Relaxed structures from a DFT study of B at the Σ3 (111)[1-10] symmetric tilt grain boundary (coherent twin) in fcc Ir

They can include metastable forms and reference structures, such as a clean host or a free molecule. Learned potentials proposed many of the starting structures, and made any amorphous part.

A bicrystal and its third vector (BIr144), relaxed in r2SCAN:
145
Lattice="8.1564 -4.7091 0 8.1564 4.7091 0 0 0 26.7007" pbc="T T T"
Ir 6.115 -3.531 -0.001
Ir 8.834 -3.531 0
Ir 2.037 -1.177 -0.001
Ir 4.755 -1.175 0
Ir 7.474 -1.175 -0.001
Ir 10.194 -1.175 -0.001
Ir 12.913 -1.176 0
Ir 3.397 1.179 -0.001
Ir 6.115 1.178 0
Ir 8.834 1.177 0
Ir 11.553 1.178 0
Ir 7.474 3.533 -0.001
Ir 7.475 -4.315 2.229
Ir 3.395 -1.96 2.227
Ir 6.114 -1.96 2.23
Ir 8.833 -1.961 2.229
Ir 11.553 -1.96 2.23
Ir 2.036 0.394 2.229
Ir 4.754 0.395 2.228
Ir 7.474 0.393 2.228
Ir 10.193 0.392 2.228
Ir 12.913 0.395 2.228
Ir 6.116 2.749 2.228
Ir 8.834 2.747 2.23
Ir 7.471 -2.744 4.435
Ir 10.197 -2.744 4.435
Ir 3.399 -0.393 4.436
Ir 6.115 -0.389 4.439
Ir 8.834 -0.388 4.436
Ir 11.553 -0.39 4.439
Ir 14.269 -0.393 4.436
Ir 4.758 1.962 4.439
Ir 7.473 1.962 4.439
Ir 10.195 1.962 4.439
Ir 12.911 1.962 4.439
Ir 8.834 4.314 4.435
Ir 8.835 -3.531 6.636
Ir 6.11 -3.526 6.657
Ir 4.758 -1.177 6.666
Ir 7.468 -1.174 6.657
Ir 10.203 -1.174 6.657
Ir 12.913 -1.178 6.666
Ir 3.404 1.183 6.657
Ir 6.117 1.178 6.664
Ir 8.835 1.179 6.666
Ir 11.554 1.178 6.664
Ir 7.478 3.524 6.657
Ir 10.193 3.524 6.657
Ir 8.837 -1.863 8.826
Ir 2.127 0.341 8.826
Ir 15.547 0.342 8.826
Ir 6.099 -1.952 8.895
Ir 11.575 -1.952 8.896
Ir 4.77 0.398 8.906
Ir 7.467 0.397 8.906
Ir 10.207 0.397 8.906
Ir 12.905 0.398 8.906
Ir 6.119 2.734 8.906
Ir 8.837 2.724 8.896
Ir 11.556 2.734 8.906
B 8.838 -3.533 10.024
Ir 3.421 -0.406 11.136
Ir 6.121 -0.38 11.124
Ir 8.839 -0.373 11.136
Ir 11.558 -0.381 11.124
Ir 14.258 -0.405 11.136
Ir 4.773 1.953 11.124
Ir 7.468 1.954 11.124
Ir 10.211 1.953 11.124
Ir 12.906 1.952 11.124
Ir 7.389 -2.697 11.209
Ir 10.289 -2.698 11.209
Ir 8.84 4.211 11.209
Ir 8.841 -3.535 13.405
Ir 2.052 -1.183 13.385
Ir 4.762 -1.18 13.37
Ir 7.483 -1.172 13.385
Ir 10.199 -1.172 13.385
Ir 12.92 -1.18 13.37
Ir 3.41 1.169 13.385
Ir 6.122 1.174 13.371
Ir 8.841 1.173 13.37
Ir 11.559 1.174 13.371
Ir 14.272 1.169 13.385
Ir 7.473 3.526 13.385
Ir 7.479 -2.749 15.612
Ir 10.203 -2.749 15.612
Ir 3.405 -0.396 15.61
Ir 6.123 -0.394 15.605
Ir 8.841 -0.393 15.61
Ir 11.558 -0.394 15.605
Ir 14.276 -0.396 15.61
Ir 4.763 1.958 15.605
Ir 7.48 1.96 15.605
Ir 10.201 1.96 15.605
Ir 12.919 1.958 15.605
Ir 8.841 4.311 15.612
Ir 6.12 -1.964 17.816
Ir 8.84 -1.963 17.816
Ir 11.56 -1.964 17.816
Ir 2.044 0.389 17.816
Ir 4.763 0.39 17.818
Ir 7.479 0.392 17.818
Ir 10.2 0.392 17.818
Ir 12.916 0.39 17.818
Ir 15.635 0.389 17.816
Ir 6.12 2.743 17.818
Ir 8.84 2.743 17.816
Ir 11.559 2.743 17.818
Ir 6.12 -3.533 20.04
Ir 8.838 -3.533 20.04
Ir 2.04 -1.178 20.04
Ir 4.759 -1.178 20.04
Ir 7.479 -1.179 20.04
Ir 10.197 -1.179 20.04
Ir 12.917 -1.178 20.04
Ir 3.4 1.176 20.04
Ir 6.119 1.176 20.041
Ir 8.838 1.175 20.04
Ir 11.557 1.176 20.041
Ir 7.479 3.531 20.04
Ir 4.758 -2.747 22.263
Ir 7.477 -2.747 22.263
Ir 10.196 -2.747 22.263
Ir 0.68 -0.393 22.263
Ir 3.399 -0.393 22.263
Ir 6.117 -0.392 22.263
Ir 8.836 -0.392 22.263
Ir 11.555 -0.392 22.263
Ir 14.274 -0.393 22.263
Ir 4.759 1.962 22.263
Ir 7.477 1.961 22.263
Ir 10.196 1.961 22.263
Ir 7.476 -4.316 24.471
Ir 3.397 -1.962 24.471
Ir 6.116 -1.962 24.472
Ir 8.835 -1.962 24.471
Ir 11.554 -1.962 24.472
Ir 2.038 0.393 24.471
Ir 4.757 0.393 24.471
Ir 7.476 0.393 24.471
Ir 10.195 0.393 24.471
Ir 12.914 0.393 24.471
Ir 6.117 2.747 24.471
Ir 8.835 2.747 24.472

A bicrystal and its third vector (BIr60), relaxed in r2SCAN:
61
Lattice="4.0782 2.3546 0.0009 -5.4376 4.7091 -0.0004 0.0044 0.0026 26.7994" pbc="T T T"
Ir -2.039 2.746 2.21
Ir 0.681 2.747 2.208
Ir 3.4 2.748 2.213
Ir -3.399 5.103 2.208
Ir -0.681 5.103 2.211
Ir -0.682 1.967 4.421
Ir 2.04 1.963 4.416
Ir -4.756 4.313 4.421
Ir -2.039 4.317 4.42
Ir 0.679 4.318 4.421
Ir 0.679 1.178 6.623
Ir -3.401 3.528 6.645
Ir -0.685 3.533 6.647
Ir 2.041 3.539 6.637
Ir -2.033 5.885 6.637
Ir 3.34 2.714 8.818
Ir 0.676 2.842 8.831
Ir -3.318 5.052 8.831
Ir -2.049 2.752 8.921
Ir -0.68 5.092 8.922
B 0.684 1.179 10.052
Ir -2.024 4.318 11.164
Ir 0.687 4.33 11.165
Ir -0.755 2.019 11.261
Ir 2.109 2.003 11.275
Ir -4.747 4.224 11.261
Ir 0.692 1.186 13.479
Ir -3.383 3.538 13.451
Ir -0.668 3.544 13.452
Ir 2.046 3.54 13.469
Ir -2.03 5.889 13.469
Ir -0.674 1.973 15.689
Ir 2.049 1.969 15.692
Ir -4.747 4.318 15.689
Ir -2.03 4.324 15.686
Ir 0.69 4.322 15.687
Ir -2.032 2.753 17.9
Ir 0.686 2.754 17.899
Ir 3.407 2.752 17.897
Ir -3.39 5.105 17.898
Ir -0.671 5.106 17.901
Ir 0.688 1.183 20.122
Ir -3.39 3.537 20.121
Ir -0.672 3.537 20.122
Ir 2.048 3.535 20.121
Ir -2.032 5.893 20.122
Ir -0.671 1.968 22.343
Ir 2.048 1.968 22.344
Ir -4.749 4.323 22.344
Ir -2.03 4.322 22.343
Ir 0.688 4.323 22.344
Ir -2.032 2.752 24.552
Ir 0.688 2.752 24.553
Ir 3.407 2.753 24.554
Ir -3.391 5.107 24.552
Ir -0.672 5.106 24.553
Ir 0.681 1.179 26.78
Ir -3.398 3.532 26.782
Ir -0.68 3.533 26.782
Ir 2.04 3.534 26.781
Ir -2.038 5.887 26.781

A bicrystal and its third vector (BIr36), relaxed in r2SCAN:
37
Lattice="4.0782 -2.3546 0 4.0782 2.3546 0 0.0001 -0.0002 26.9403" pbc="T T T"
Ir 3.4 -1.958 2.194
Ir 2.038 0.396 2.194
Ir 4.758 0.395 2.194
Ir 3.396 -0.389 4.404
Ir 6.12 -0.389 4.404
Ir 4.758 1.962 4.405
Ir 2.038 -1.176 6.619
Ir 4.757 -1.176 6.614
Ir 3.398 1.179 6.619
Ir 2.104 0.355 8.841
Ir 7.409 0.355 8.841
Ir 4.757 0.47 8.842
B 4.756 -1.177 10.104
Ir 3.329 -0.353 11.353
Ir 6.183 -0.353 11.353
Ir 4.756 1.884 11.353
Ir 4.756 -1.178 13.588
Ir 3.396 1.177 13.594
Ir 6.116 1.177 13.593
Ir 3.394 -0.391 15.812
Ir 6.119 -0.391 15.812
Ir 4.757 1.958 15.812
Ir 3.398 -1.961 18.023
Ir 2.039 0.393 18.023
Ir 4.758 0.394 18.023
Ir 2.04 -1.175 20.246
Ir 4.759 -1.175 20.244
Ir 3.4 1.179 20.246
Ir 0.681 -0.389 22.468
Ir 3.4 -0.39 22.468
Ir 6.118 -0.39 22.468
Ir 3.4 -1.958 24.676
Ir 2.039 0.396 24.676
Ir 4.759 0.395 24.677
Ir 2.039 -1.173 26.905
Ir 4.758 -1.174 26.905
Ir 3.398 1.181 26.905
